Relaxed point defects in Sr3S4Ag2 (R-3m)

Each is one defect in a periodic cell, named by the atoms that it adds and removes. Nearby atoms may have rearranged, and its site needn't be the most stable one. Unless it was free, the lattice is the bulk crystal's, which may come from another functional.

S in place of one Sr atom (Ag14S29Sr20, charge -2), relaxed in r2SCAN+rVV10:
63
Lattice="-10.6419 3.6865 0 -2.1284 11.0594 0 0 -4.9153 -13.9173" pbc="T T T"
Sr -8.47 2.428 -13.907
Sr -4.266 2.386 -13.872
Sr -6.388 6.136 -13.884
Sr -2.139 -1.153 -13.768
Sr -10.732 6.045 -13.737
S -4.444 -0.207 -12.234
S -8.496 -0.028 -12.172
S -10.483 3.515 -12.208
S -6.344 3.683 -12.18
S -1.91 4.154 -12.236
S -4.259 7.346 -12.165
S -8.516 7.299 -12.136
S -2.524 2.252 -11.618
Sr -10.618 1.185 -10.43
Sr -6.3 1.219 -10.442
Sr -8.532 4.823 -10.441
Sr -4.177 4.805 -10.435
Sr -6.36 8.591 -10.428
Sr -10.495 8.637 -10.314
S -8.54 2.41 -8.76
S -6.353 6.105 -8.795
S -2.102 -1.537 -8.651
S -2.068 6.021 -8.742
S -8.384 9.906 -8.7
S -10.351 6.239 -8.648
S -4.503 2.581 -8.54
Ag -2.093 2.941 -8.268
Ag -3.646 0.31 -8.183
Ag -11.224 3.997 -8.197
Ag -10.616 11.035 -7.824
Ag -6.64 3.776 -7.678
Ag -4.187 7.085 -7.718
Ag -8.278 7.504 -7.69
Ag -8.71 2.459 -6.168
Ag -2.033 5.996 -6.148
Ag -10.695 6.138 -6.06
Ag -8.453 9.942 -6.103
Ag -2.154 -1.205 -6.05
Ag -4.218 2.431 -5.993
Ag -6.371 6.129 -6.01
S -4.257 -0.011 -5.092
S -10.674 3.687 -5.12
S -6.421 3.666 -5.062
S -2.123 3.675 -5.102
S -4.25 7.343 -5.081
S -8.512 7.386 -5.079
S -10.652 11.067 -5.123
Sr -2.147 1.232 -3.452
Sr -8.535 4.896 -3.468
Sr -10.647 8.627 -3.456
Sr -2.139 8.594 -3.457
Sr -6.395 1.212 -3.435
Sr -4.25 4.879 -3.444
Sr -6.387 8.605 -3.436
S -10.661 6.201 -1.754
S -8.558 2.413 -1.726
S -4.246 2.437 -1.696
S -6.387 6.107 -1.732
S -2.138 6.144 -1.716
S -8.533 9.836 -1.687
S -4.258 9.818 -1.698
Sr -10.655 3.844 -0.089
Sr -6.452 3.602 -0.004

S in place of one Sr atom (Ag14S29Sr20, charge -4), loosely relaxed in r2SCAN+rVV10:
63
Lattice="-10.6419 3.6865 0 -2.1284 11.0594 0 0 -4.9153 -13.9173" pbc="T T T"
Sr -6.388 6.146 -13.872
Sr -4.026 2.347 -13.571
Sr -10.864 6.003 -13.556
Sr -2.151 -0.958 -13.546
S -4.765 -0.301 -12.263
S -10.141 3.371 -12.276
S -2.108 4.297 -12.27
S -8.505 -0.002 -12.191
S -6.277 3.706 -12.144
S -8.552 7.268 -12.137
S -4.329 7.454 -12.145
S -2.141 1.251 -11.788
Sr -10.63 1.241 -10.46
Sr -6.355 1.206 -10.467
Sr -10.66 8.588 -10.461
Sr -8.552 4.852 -10.443
Sr -4.184 4.902 -10.441
Sr -6.408 8.655 -10.437
S -6.379 6.139 -8.765
S -2.122 -1.336 -8.702
S -8.541 2.444 -8.72
S -4.34 2.503 -8.698
S -2.097 6.1 -8.715
S -10.534 6.181 -8.705
S -8.494 9.865 -8.717
Ag -4.096 0.081 -7.974
Ag -2.112 3.481 -8.013
Ag -10.786 3.764 -7.954
Ag -6.406 3.687 -7.79
Ag -4.233 7.339 -7.799
Ag -8.488 7.391 -7.785
Ag -10.636 11.052 -7.795
Ag -2.146 -1.215 -6.104
Ag -8.576 2.517 -6.112
Ag -4.228 2.451 -6.104
Ag -6.381 6.146 -6.105
Ag -2.132 6.092 -6.105
Ag -10.653 6.152 -6.107
Ag -8.449 9.87 -6.107
S -4.251 0.008 -5.083
S -10.665 3.695 -5.101
S -6.399 3.683 -5.079
S -2.111 3.687 -5.115
S -4.261 7.339 -5.085
S -8.483 7.405 -5.076
S -10.648 11.085 -5.114
Sr -8.523 4.925 -3.469
Sr -6.407 1.215 -3.413
Sr -2.128 1.265 -3.416
Sr -4.219 4.879 -3.405
Sr -6.348 8.598 -3.402
Sr -2.172 8.588 -3.415
Sr -10.638 8.652 -3.415
S -8.612 2.443 -1.811
S -6.321 6.07 -1.803
S -10.609 6.246 -1.804
S -4.264 2.42 -1.721
S -2.132 6.151 -1.746
S -8.479 9.842 -1.726
S -4.275 9.864 -1.723
Sr -6.553 3.536 -0.083
Sr -10.689 3.92 -0.089
Sr -8.294 7.304 -0.085

S in place of one Sr atom (Ag14S29Sr20, charge +1, atomic moments summing to 0.7 μB), loosely relaxed in r2SCAN+rVV10:
63
Lattice="-10.6419 3.6865 0 -2.1284 11.0594 0 0 -4.9153 -13.9173" pbc="T T T"
Sr -10.669 6.125 -13.858
Sr -6.394 6.163 -13.906
S -2.12 3.827 -12.282
S -8.482 0.007 -12.185
S -10.6 3.642 -12.247
S -6.365 3.675 -12.161
S -8.487 7.422 -12.188
S -4.281 7.395 -12.177
S -4.085 0.149 -11.957
S -2.785 1.079 -10.584
Sr -10.684 1.275 -10.476
Sr -8.587 4.919 -10.5
Sr -4.206 4.886 -10.487
Sr -10.666 8.569 -10.476
Sr -6.512 1.257 -10.402
Sr -6.38 8.542 -10.369
S -3.882 2.073 -9.171
S -8.575 2.453 -8.756
S -10.629 6.147 -8.785
S -6.34 6.081 -8.788
S -2.146 6.147 -8.787
S -8.51 9.836 -8.776
S -2.163 -1.324 -8.696
Ag -10.815 3.751 -7.945
Ag -8.513 7.304 -7.849
Ag -4.236 7.326 -7.772
Ag -10.67 11.006 -7.825
Ag -4.353 -0.001 -7.664
Ag -1.774 3.87 -7.694
Ag -6.975 3.982 -7.591
Ag -2.106 -1.209 -6.113
Ag -8.747 2.345 -6.1
Ag -10.542 6.049 -6.12
Ag -8.572 9.776 -6.115
Ag -2.141 6.196 -6.032
Ag -6.374 6.277 -6.025
Ag -4.257 2.447 -5.916
S -6.356 3.673 -5.185
S -2.146 3.674 -5.181
S -4.265 0.001 -5.128
S -10.66 3.692 -5.107
S -8.512 7.384 -5.124
S -4.249 7.409 -5.12
S -10.64 11.051 -5.128
Sr -6.396 1.229 -3.456
Sr -2.122 1.25 -3.45
Sr -8.488 4.915 -3.481
Sr -4.243 4.934 -3.451
Sr -10.649 8.607 -3.462
Sr -6.387 8.615 -3.436
Sr -2.13 8.611 -3.428
S -10.614 6.162 -1.771
S -8.504 2.467 -1.739
S -4.256 2.503 -1.691
S -6.339 6.132 -1.698
S -2.134 6.149 -1.712
S -8.514 9.85 -1.734
S -4.268 9.868 -1.735
Sr -6.454 3.659 -0.039
Sr -2.038 3.69 -0.014
Sr -10.638 3.751 -0.026
Sr -8.489 7.383 -0.011
Sr -4.215 7.466 -0.006

S in place of one Sr atom (Ag14S29Sr20, charge -1, atomic moments summing to 0.7 μB), loosely relaxed in r2SCAN+rVV10:
63
Lattice="-10.6419 3.6865 0 -2.1284 11.0594 0 0 -4.9153 -13.9173" pbc="T T T"
Sr -4.273 2.399 -13.879
Sr -10.593 6.072 -13.858
Sr -6.365 6.155 -13.876
Sr -2.132 -1.181 -13.81
S -1.928 3.972 -12.255
S -4.404 -0.147 -12.241
S -8.529 -0.035 -12.167
S -10.519 3.612 -12.243
S -6.348 3.691 -12.181
S -4.239 7.352 -12.159
S -8.511 7.344 -12.144
S -2.696 2.277 -11.331
Sr -6.347 1.203 -10.471
Sr -8.519 4.868 -10.466
Sr -10.654 1.259 -10.424
Sr -4.23 4.859 -10.377
Sr -6.348 8.617 -10.424
Sr -10.544 8.622 -10.302
Ag -2.169 2.3 -8.764
S -8.51 2.438 -8.762
S -6.366 6.146 -8.763
S -2.105 6.116 -8.78
S -2.12 -1.282 -8.718
S -10.418 6.168 -8.679
S -8.445 9.874 -8.712
S -4.555 2.515 -8.532
Ag -4.066 0.085 -7.85
Ag -10.796 3.761 -7.849
Ag -4.191 7.347 -7.8
Ag -10.653 11.034 -7.815
Ag -8.352 7.478 -7.696
Ag -6.665 3.828 -7.642
Ag -2.097 5.991 -6.208
Ag -2.114 -1.272 -6.063
Ag -8.68 2.412 -6.133
Ag -10.716 6.239 -6.128
Ag -8.477 9.918 -6.073
Ag -4.148 2.545 -6.042
Ag -6.325 6.187 -6.033
S -4.233 0.005 -5.107
S -10.644 3.705 -5.112
S -6.372 3.682 -5.085
S -2.104 3.699 -5.092
S -4.215 7.345 -5.094
S -8.498 7.386 -5.087
S -10.646 11.061 -5.121
Sr -6.374 1.229 -3.455
Sr -2.121 1.247 -3.451
Sr -8.503 4.912 -3.468
Sr -10.638 8.622 -3.456
Sr -4.218 4.9 -3.423
Sr -6.351 8.599 -3.445
Sr -2.129 8.595 -3.444
S -8.542 2.428 -1.718
S -4.239 2.437 -1.706
S -6.363 6.121 -1.729
S -10.633 6.189 -1.739
S -2.106 6.164 -1.667
S -8.484 9.836 -1.716
S -4.243 9.827 -1.687
Sr -10.654 3.825 -0.069
Sr -6.433 3.627 -0.009
Sr -8.457 7.344 0.001

S in place of one Sr atom (Ag14S29Sr20, charge -3, atomic moments summing to 0.7 μB), loosely relaxed in r2SCAN+rVV10:
63
Lattice="-10.6419 3.6865 0 -2.1284 11.0594 0 0 -4.9153 -13.9173" pbc="T T T"
Sr -6.383 6.168 -13.865
Sr -4.173 2.426 -13.779
Sr -2.151 -1.014 -13.632
Sr -10.84 6.025 -13.631
S -4.638 -0.354 -12.277
S -2.006 4.188 -12.282
S -8.469 0.029 -12.17
S -10.31 3.472 -12.233
S -6.311 3.704 -12.166
S -8.55 7.272 -12.146
S -4.276 7.411 -12.146
S -2.566 1.451 -11.699
Sr -6.249 1.214 -10.471
Sr -4.148 4.825 -10.455
Sr -10.613 1.228 -10.443
Sr -8.526 4.851 -10.425
Sr -10.602 8.611 -10.426
Sr -6.376 8.581 -10.409
S -6.349 6.106 -8.757
S -2.098 -1.332 -8.72
S -8.497 2.42 -8.736
S -2.082 6.103 -8.718
S -10.537 6.169 -8.727
S -8.459 9.855 -8.712
S -4.316 2.501 -8.639
Ag -4.084 0.062 -7.959
Ag -2.09 3.519 -7.966
Ag -10.74 3.74 -7.936
Ag -6.398 3.675 -7.773
Ag -4.222 7.339 -7.799
Ag -8.482 7.369 -7.787
Ag -10.612 11.043 -7.794
Ag -2.144 -1.215 -6.109
Ag -8.569 2.51 -6.124
Ag -4.236 2.451 -6.066
Ag -10.658 6.148 -6.115
Ag -6.379 6.142 -6.1
Ag -2.128 6.1 -6.108
Ag -8.453 9.863 -6.104
S -4.25 0.003 -5.091
S -10.662 3.697 -5.115
S -6.411 3.686 -5.073
S -2.112 3.693 -5.113
S -4.264 7.348 -5.095
S -8.495 7.396 -5.093
S -10.642 11.08 -5.124
Sr -8.525 4.928 -3.467
Sr -2.158 8.594 -3.457
Sr -6.396 1.219 -3.433
Sr -2.135 1.259 -3.43
Sr -4.242 4.889 -3.432
Sr -10.637 8.646 -3.444
Sr -6.367 8.609 -3.426
S -8.59 2.422 -1.782
S -6.348 6.11 -1.76
S -10.641 6.241 -1.766
S -2.136 6.15 -1.756
S -4.252 2.45 -1.718
S -4.265 9.848 -1.72
S -8.514 9.852 -1.704
Sr -6.532 3.561 -0.051
Sr -10.663 3.876 -0.048
Sr -8.39 7.338 -0.018

Ag in place of one S atom (Ag15S27Sr21, charge +1), relaxed in r2SCAN+rVV10:
63
Lattice="-10.6419 3.6865 0 -2.1284 11.0594 0 0 -4.9153 -13.9173" pbc="T T T"
S -8.534 -0.008 -12.173
S -4.266 -0.002 -12.179
S -10.644 3.704 -12.206
S -6.414 3.669 -12.204
S -2.14 3.7 -12.172
S -8.502 7.354 -12.206
S -4.247 7.36 -12.174
Sr -6.399 1.215 -10.459
Sr -2.136 1.233 -10.467
Sr -10.649 1.318 -10.529
Sr -8.52 4.913 -10.454
Sr -4.341 4.863 -10.525
Sr -10.573 8.556 -10.53
Sr -6.38 8.596 -10.466
S -2.121 -1.246 -8.774
S -8.542 2.446 -8.774
S -4.257 2.456 -8.776
S -6.372 6.135 -8.779
S -10.656 6.168 -8.771
S -8.534 9.813 -8.779
Ag -2.139 6.149 -8.586
Ag -4.26 -0.022 -7.833
Ag -10.654 3.711 -7.819
Ag -6.393 3.676 -7.814
Ag -8.5 7.354 -7.815
Ag -2.141 3.526 -7.72
Ag -4.408 7.458 -7.714
Ag -10.497 11.14 -7.721
Ag -2.132 -1.173 -6.076
Ag -4.314 2.424 -6.085
Ag -8.528 2.511 -6.082
Ag -10.603 6.124 -6.071
Ag -6.436 6.11 -6.077
Ag -8.473 9.797 -6.085
Ag -2.129 6.143 -5.923
S -4.264 -0.004 -5.15
S -10.651 3.687 -5.139
S -6.395 3.679 -5.142
S -2.14 3.69 -5.148
S -8.518 7.37 -5.14
S -4.257 7.366 -5.149
S -10.653 11.052 -5.15
Sr -6.389 1.222 -3.466
Sr -2.141 1.227 -3.466
Sr -8.516 4.917 -3.455
Sr -10.634 8.591 -3.453
Sr -6.385 8.596 -3.465
Sr -2.136 8.609 -3.454
Sr -4.278 4.909 -3.448
S -4.262 2.444 -1.739
S -8.516 2.457 -1.738
S -10.656 6.136 -1.734
S -6.397 6.147 -1.734
S -2.128 6.14 -1.746
S -8.514 9.829 -1.735
S -4.259 9.83 -1.735
Sr -6.381 3.693 -0.012
Sr -2.147 3.694 -0.012
Sr -8.523 7.363 -0.022
Sr -4.257 7.354 -0.018
Sr -10.656 11.057 -0.02
Sr -6.385 11.055 -0.018
Sr -2.133 11.055 -0.004

Ag in place of one S atom (Ag15S27Sr21, charge -1), relaxed in r2SCAN+rVV10:
63
Lattice="-10.6419 3.6865 0 -2.1284 11.0594 0 0 -4.9153 -13.9173" pbc="T T T"
Sr -10.616 -1.234 -13.911
Sr -4.252 2.451 -13.91
S -8.456 0.032 -12.3
S -4.243 -0.005 -12.205
S -10.638 3.728 -12.231
S -6.379 3.703 -12.178
S -2.113 3.691 -12.176
S -8.479 7.396 -12.238
S -4.206 7.367 -12.196
Sr -6.406 1.207 -10.457
Sr -10.533 1.316 -10.51
Sr -8.535 4.991 -10.464
Sr -10.533 8.643 -10.51
Sr -6.3 8.597 -10.467
Sr -2.123 1.222 -10.43
Sr -4.247 4.91 -10.424
S -2.042 -1.315 -8.763
S -4.271 2.374 -8.808
S -8.47 2.63 -8.794
S -10.729 6.232 -8.763
S -6.424 6.171 -8.818
S -8.361 9.774 -8.799
Ag -1.938 6.262 -8.691
Ag -8.26 0.147 -7.955
Ag -4.171 -0.048 -7.816
Ag -6.309 3.713 -7.818
Ag -10.647 3.759 -7.839
Ag -8.53 7.341 -7.81
Ag -2.379 3.785 -7.721
Ag -4.298 7.159 -7.709
Ag -2.123 -1.289 -6.131
Ag -8.541 2.433 -6.136
Ag -4.301 2.411 -6.09
Ag -6.441 6.113 -6.092
Ag -10.72 6.173 -6.132
Ag -8.552 9.825 -6.132
Ag -2.368 6.006 -6.043
S -10.732 11.004 -5.238
S -4.276 -0.031 -5.139
S -10.656 3.679 -5.15
S -6.419 3.667 -5.126
S -8.546 7.368 -5.134
S -2.148 3.598 -5.006
S -4.337 7.4 -5.011
Sr -6.436 1.199 -3.517
Sr -2.139 1.177 -3.456
Sr -8.533 4.913 -3.479
Sr -4.286 4.894 -3.453
Sr -10.664 8.597 -3.483
Sr -2.137 8.587 -3.494
Sr -6.431 8.604 -3.449
S -8.523 2.45 -1.758
S -4.27 2.422 -1.739
S -10.642 6.136 -1.728
S -6.392 6.15 -1.73
S -2.131 6.147 -1.726
S -8.529 9.847 -1.732
S -4.251 9.817 -1.706
Sr -6.366 3.691 -0.044
Sr -2.13 3.684 -0.022
Sr -8.503 7.391 -0.03
Sr -10.646 11.083 -0.021
Sr -6.372 11.06 -0.003

Ag in place of one S atom (Ag15S27Sr21, charge -3), loosely relaxed in r2SCAN+rVV10:
63
Lattice="-10.6419 3.6865 0 -2.1284 11.0594 0 0 -4.9153 -13.9173" pbc="T T T"
Sr -4.266 2.439 -13.914
Sr -6.387 6.144 -13.913
Sr -2.129 6.134 -13.833
S -8.46 0.028 -12.284
S -4.286 7.399 -12.265
S -4.257 -0.003 -12.205
S -2.132 3.615 -12.227
S -10.645 3.708 -12.238
S -6.442 3.668 -12.244
S -8.508 7.39 -12.231
Sr -10.564 1.278 -10.508
Sr -4.349 4.837 -10.51
Sr -8.557 4.963 -10.47
Sr -10.606 8.621 -10.471
Sr -6.323 8.587 -10.478
Sr -6.44 1.189 -10.406
Sr -2.133 1.209 -10.443
Ag -2.162 6.163 -8.93
S -2.055 -1.28 -8.796
S -4.27 2.366 -8.826
S -8.451 2.599 -8.795
S -10.711 6.18 -8.785
S -6.443 6.163 -8.841
S -8.371 9.782 -8.819
Ag -10.688 11.025 -7.879
Ag -4.219 -0.036 -7.771
Ag -10.609 3.707 -7.809
Ag -6.31 3.721 -7.803
Ag -4.314 7.294 -7.77
Ag -8.521 7.373 -7.801
Ag -2.24 3.747 -7.741
Ag -8.487 2.381 -6.159
Ag -2.141 6.14 -6.233
Ag -8.62 9.879 -6.161
Ag -2.107 -1.256 -6.133
Ag -4.262 2.451 -6.114
Ag -6.38 6.136 -6.116
Ag -10.681 6.196 -6.129
S -4.252 -0.017 -5.103
S -10.634 3.697 -5.124
S -6.394 3.686 -5.092
S -8.506 7.376 -5.103
S -2.129 3.621 -4.989
S -4.263 7.405 -5.026
S -10.609 11.104 -4.983
Sr -8.521 4.905 -3.473
Sr -4.246 4.919 -3.488
Sr -10.644 8.605 -3.479
Sr -6.39 8.607 -3.463
Sr -2.12 8.621 -3.457
Sr -6.362 1.243 -3.448
Sr -2.113 1.19 -3.439
S -8.512 2.471 -1.691
S -4.252 2.462 -1.723
S -10.631 6.128 -1.713
S -6.387 6.139 -1.739
S -2.127 6.147 -1.729
S -8.514 9.836 -1.722
S -4.257 9.823 -1.682
Sr -6.364 3.697 -0.009
Sr -2.131 3.69 -0.007
Sr -8.515 7.37 -0.023
Sr -10.649 11.065 -0.003

Ag in place of one S atom (Ag15S27Sr21, charge -2, atomic moments summing to 0.4 μB), loosely relaxed in r2SCAN+rVV10:
63
Lattice="-10.6419 3.6865 0 -2.1284 11.0594 0 0 -4.9153 -13.9173" pbc="T T T"
Sr -2.123 6.135 -13.874
S -8.468 0.022 -12.286
S -4.257 -0.001 -12.205
S -2.128 3.639 -12.223
S -10.643 3.701 -12.221
S -6.421 3.672 -12.215
S -8.504 7.397 -12.224
S -4.266 7.384 -12.243
Sr -10.569 1.257 -10.499
Sr -4.304 4.864 -10.479
Sr -8.546 4.969 -10.452
Sr -10.61 8.638 -10.476
Sr -6.32 8.596 -10.462
Sr -6.441 1.179 -10.404
Sr -2.134 1.221 -10.428
S -2.054 -1.286 -8.785
S -4.278 2.379 -8.819
S -8.471 2.591 -8.796
S -10.708 6.199 -8.775
S -6.417 6.165 -8.829
Ag -2.126 6.173 -8.829
S -8.392 9.777 -8.802
Ag -10.629 11.067 -7.886
Ag -4.219 -0.033 -7.79
Ag -10.62 3.721 -7.816
Ag -6.329 3.711 -7.809
Ag -8.508 7.357 -7.806
Ag -2.257 3.716 -7.726
Ag -4.328 7.308 -7.726
Ag -8.497 2.401 -6.155
Ag -2.176 6.124 -6.157
Ag -8.58 9.866 -6.155
Ag -2.118 -1.238 -6.123
Ag -4.274 2.442 -6.109
Ag -6.406 6.122 -6.108
Ag -10.667 6.171 -6.122
S -4.255 -0.013 -5.114
S -10.637 3.688 -5.128
S -6.395 3.681 -5.104
S -8.516 7.379 -5.118
S -10.642 11.065 -5.074
S -2.118 3.645 -5.031
S -4.273 7.399 -5.045
Sr -6.386 1.225 -3.478
Sr -2.127 1.202 -3.461
Sr -8.518 4.916 -3.482
Sr -4.251 4.914 -3.491
Sr -10.639 8.604 -3.476
Sr -6.395 8.606 -3.469
Sr -2.122 8.603 -3.477
S -8.516 2.467 -1.725
S -4.259 2.456 -1.729
S -10.64 6.131 -1.724
S -6.379 6.143 -1.738
S -2.128 6.142 -1.725
S -8.513 9.834 -1.722
S -4.246 9.823 -1.704
Sr -6.372 3.698 -0.024
Sr -2.132 3.684 -0.012
Sr -8.513 7.369 -0.031
Sr -4.259 7.361 -0.003
Sr -10.647 11.069 -0.013
Sr -6.379 11.059 -0.01

Ag in place of one Sr atom (Ag15S28Sr20, charge -1), relaxed in r2SCAN+rVV10:
63
Lattice="-10.6419 3.6865 0 -2.1284 11.0594 0 0 -4.9153 -13.9173" pbc="T T T"
Sr -6.384 -1.223 -13.897
Sr -2.128 -1.213 -13.878
Sr -8.514 2.457 -13.901
Sr -4.243 2.451 -13.878
Sr -10.651 6.137 -13.882
Sr -6.382 6.144 -13.889
Sr -12.765 9.828 -13.9
S -8.51 0.002 -12.152
S -4.263 0.003 -12.186
S -10.632 3.688 -12.179
S -6.386 3.688 -12.162
S -2.129 3.693 -12.186
S -8.506 7.371 -12.163
S -4.252 7.369 -12.155
Ag -2.122 1.23 -11.256
Sr -6.342 1.235 -10.408
Sr -10.66 1.26 -10.407
Sr -8.546 4.923 -10.403
Sr -4.243 4.875 -10.405
Sr -10.649 8.564 -10.409
Sr -6.356 8.635 -10.404
S -2.122 -1.231 -8.765
S -8.509 2.458 -8.76
S -4.249 2.456 -8.765
S -10.635 6.144 -8.763
S -6.381 6.148 -8.767
S -2.121 6.14 -8.76
S -8.506 9.834 -8.761
Ag -4.181 0.036 -7.877
Ag -2.12 3.605 -7.87
Ag -10.705 3.725 -7.872
Ag -6.34 3.667 -7.81
Ag -8.544 7.348 -7.804
Ag -4.248 7.409 -7.812
Ag -10.637 11.058 -7.795
Ag -2.129 -1.219 -6.122
Ag -8.544 2.492 -6.133
Ag -4.245 2.454 -6.123
Ag -10.652 6.137 -6.117
Ag -2.14 6.11 -6.127
Ag -6.383 6.151 -6.123
Ag -8.477 9.843 -6.133
S -4.255 0.001 -5.122
S -10.645 3.686 -5.119
S -6.394 3.689 -5.118
S -2.127 3.686 -5.118
S -8.506 7.381 -5.116
S -4.256 7.363 -5.116
S -10.642 11.063 -5.13
Sr -6.384 1.227 -3.469
Sr -2.129 1.224 -3.46
Sr -8.513 4.92 -3.461
Sr -4.261 4.907 -3.457
Sr -10.636 8.606 -3.461
Sr -6.384 8.606 -3.459
Sr -2.129 8.607 -3.462
S -4.258 2.449 -1.72
S -8.504 2.454 -1.724
S -10.644 6.142 -1.725
S -2.129 6.149 -1.723
S -6.381 6.153 -1.72
S -8.508 9.838 -1.718
S -4.263 9.828 -1.718

Sr in place of one S atom (Ag14S27Sr22, charge +2), relaxed in r2SCAN+rVV10:
63
Lattice="-10.6419 3.6865 0 -2.1284 11.0594 0 0 -4.9153 -13.9173" pbc="T T T"
S -10.686 3.899 -12.259
S -8.308 7.293 -12.267
S -6.54 3.555 -12.249
S -4.258 -0.006 -12.133
S -8.656 -0.093 -11.951
S -2.137 3.862 -11.947
S -4.098 7.289 -11.949
Sr -10.142 8.306 -10.557
Sr -10.656 1.801 -10.539
Sr -4.737 4.639 -10.514
Sr -6.423 1.146 -10.395
Sr -2.19 1.298 -10.385
Sr -8.519 4.915 -10.416
Sr -6.295 8.607 -10.391
Sr -2.087 6.153 -9.946
S -2.116 -1.227 -8.708
S -4.297 2.435 -8.712
S -8.519 2.455 -8.735
S -10.678 6.161 -8.727
S -6.398 6.16 -8.735
S -8.511 9.792 -8.725
Ag -4.255 -0.031 -7.752
Ag -2.222 3.805 -7.839
Ag -4.141 7.28 -7.844
Ag -10.641 11.043 -7.812
Ag -10.645 3.741 -7.728
Ag -6.419 3.691 -7.715
Ag -8.501 7.325 -7.718
Ag -2.076 6.159 -6.489
Ag -2.127 -1.269 -6.044
Ag -8.534 2.45 -6.039
Ag -4.248 2.457 -6.033
Ag -10.685 6.184 -6.045
Ag -6.346 6.157 -6.043
Ag -8.521 9.821 -6.035
S -2.141 3.712 -5.154
S -4.233 7.357 -5.154
S -10.664 11.044 -5.156
S -4.262 -0.01 -5.133
S -10.649 3.693 -5.131
S -6.396 3.685 -5.124
S -8.52 7.366 -5.124
Sr -6.387 1.225 -3.477
Sr -2.137 1.234 -3.489
Sr -8.519 4.924 -3.474
Sr -4.247 4.923 -3.478
Sr -10.664 8.609 -3.483
Sr -6.373 8.583 -3.477
Sr -2.125 8.587 -3.496
S -4.244 2.445 -1.71
S -8.507 2.498 -1.716
S -10.684 6.132 -1.711
S -6.397 6.136 -1.7
S -2.129 6.161 -1.702
S -8.512 9.827 -1.745
S -4.218 9.801 -1.718
Sr -8.578 7.36 -0.075
Sr -6.332 11.003 -0.082
Sr -10.621 11.124 -0.082
Sr -10.641 3.685 -0.038
Sr -6.353 3.698 -0.019
Sr -2.158 3.703 -0.014
Sr -4.257 7.343 -0.005

Sr in place of one S atom (Ag14S27Sr22, charge +4), relaxed in r2SCAN+rVV10:
63
Lattice="-10.6419 3.6865 0 -2.1284 11.0594 0 0 -4.9153 -13.9173" pbc="T T T"
S -4.255 0.006 -12.264
S -10.653 3.74 -12.286
S -6.428 3.659 -12.262
S -8.47 7.345 -12.267
S -8.559 -0.017 -12.171
S -2.124 3.721 -12.216
S -4.222 7.347 -12.179
Sr -10.659 1.406 -10.684
Sr -4.39 4.82 -10.699
Sr -10.503 8.524 -10.697
Sr -6.388 1.216 -10.592
Sr -2.144 1.251 -10.611
Sr -8.513 4.919 -10.553
Sr -6.369 8.61 -10.594
S -2.095 -1.208 -8.867
S -8.593 2.438 -8.852
S -4.272 2.496 -8.858
S -6.291 6.098 -8.853
S -10.633 6.255 -8.854
S -8.552 9.791 -8.856
Ag -4.291 0.005 -7.966
Ag -10.668 3.82 -7.97
Ag -6.456 3.633 -7.942
Ag -8.378 7.323 -7.942
Ag -7.757 0.43 -7.637
Ag -2.151 2.734 -7.605
Ag -4.969 7.848 -7.637
Sr -2.115 6.075 -7.107
Ag -2.122 -0.851 -6.213
Ag -4.532 2.333 -6.152
Ag -8.68 2.657 -6.17
Ag -10.401 6.195 -6.154
Ag -8.297 9.663 -6.167
Ag -6.404 5.943 -6.119
S -2.139 3.771 -5.279
S -4.154 7.305 -5.304
S -10.736 10.983 -5.3
S -4.27 -0.007 -5.191
S -6.501 3.58 -5.212
S -10.684 3.833 -5.211
S -8.365 7.324 -5.209
Ag -2.132 6.137 -4.224
Sr -6.442 1.15 -3.498
Sr -2.173 1.296 -3.486
Sr -8.517 4.908 -3.455
Sr -6.285 8.59 -3.504
Sr -4.539 4.733 -3.423
Sr -10.359 8.432 -3.435
Sr -2.129 8.927 -3.444
S -4.3 2.407 -1.769
S -8.486 2.471 -1.766
S -10.651 6.109 -1.765
S -2.132 6.137 -1.782
S -6.417 6.159 -1.769
S -8.459 9.807 -1.787
S -4.262 9.869 -1.775
Sr -2.152 3.66 -0.075
Sr -8.519 7.363 -0.05
Sr -4.271 7.38 -0.079
Sr -6.377 11.043 -0.07
Sr -10.615 11.064 -0.097
Sr -10.644 3.692 -0.042
Sr -6.389 3.692 -0.044

Sr in place of one S atom (Ag14S27Sr22, charge -2), relaxed in r2SCAN+rVV10:
63
Lattice="-10.6419 3.6865 0 -2.1284 11.0594 0 0 -4.9153 -13.9173" pbc="T T T"
Sr -6.349 -1.229 -13.876
Sr -2.144 -1.198 -13.87
Sr -8.563 2.441 -13.904
Sr -4.272 2.429 -13.867
Sr -6.344 6.104 -13.916
Sr -10.621 6.196 -13.909
S -8.566 -0.045 -12.262
S -4.195 7.344 -12.253
S -6.47 3.583 -12.213
S -2.126 3.746 -12.241
S -10.688 3.809 -12.206
S -8.375 7.351 -12.207
S -4.262 -0.004 -12.112
Sr -2.13 6.146 -10.7
Sr -8.501 4.917 -10.443
Sr -6.614 0.997 -10.256
Sr -2.212 1.487 -10.298
Sr -10.231 8.392 -10.254
Sr -6.094 8.543 -10.306
Sr -10.668 1.705 -10.231
Sr -4.631 4.631 -10.249
S -2.121 -0.882 -8.694
S -4.561 2.272 -8.728
S -8.48 2.621 -8.7
S -10.523 6.031 -8.727
S -6.498 6.092 -8.716
S -8.199 9.619 -8.715
Ag -2.128 4.362 -8.189
Ag -3.697 7.014 -8.21
Ag -11.245 10.721 -8.219
Ag -4.267 -0.005 -7.575
Ag -10.569 3.733 -7.599
Ag -6.44 3.711 -7.626
Ag -8.502 7.264 -7.636
Ag -4.065 2.624 -6.256
Ag -8.767 9.898 -6.253
Ag -2.085 -1.424 -6.191
Ag -10.801 6.296 -6.17
Ag -8.521 2.311 -6.119
Ag -6.227 6.195 -6.136
Ag -2.141 6.17 -6.09
S -4.257 -0.005 -5.054
S -6.369 3.688 -5.059
S -2.137 3.718 -5.072
S -8.528 7.38 -5.069
S -4.251 7.365 -5.078
S -10.659 11.059 -5.088
S -10.646 3.69 -5.044
Sr -6.363 1.222 -3.486
Sr -2.15 1.236 -3.49
Sr -8.498 4.921 -3.498
Sr -10.647 8.624 -3.464
Sr -6.394 8.599 -3.489
Sr -2.131 8.591 -3.468
Sr -4.258 4.917 -3.439
S -8.468 2.455 -1.745
S -4.247 2.451 -1.696
S -6.397 6.145 -1.701
S -10.657 6.185 -1.748
S -2.125 6.155 -1.692
S -8.513 9.827 -1.705
S -4.278 9.791 -1.739
Sr -10.641 3.682 -0.207
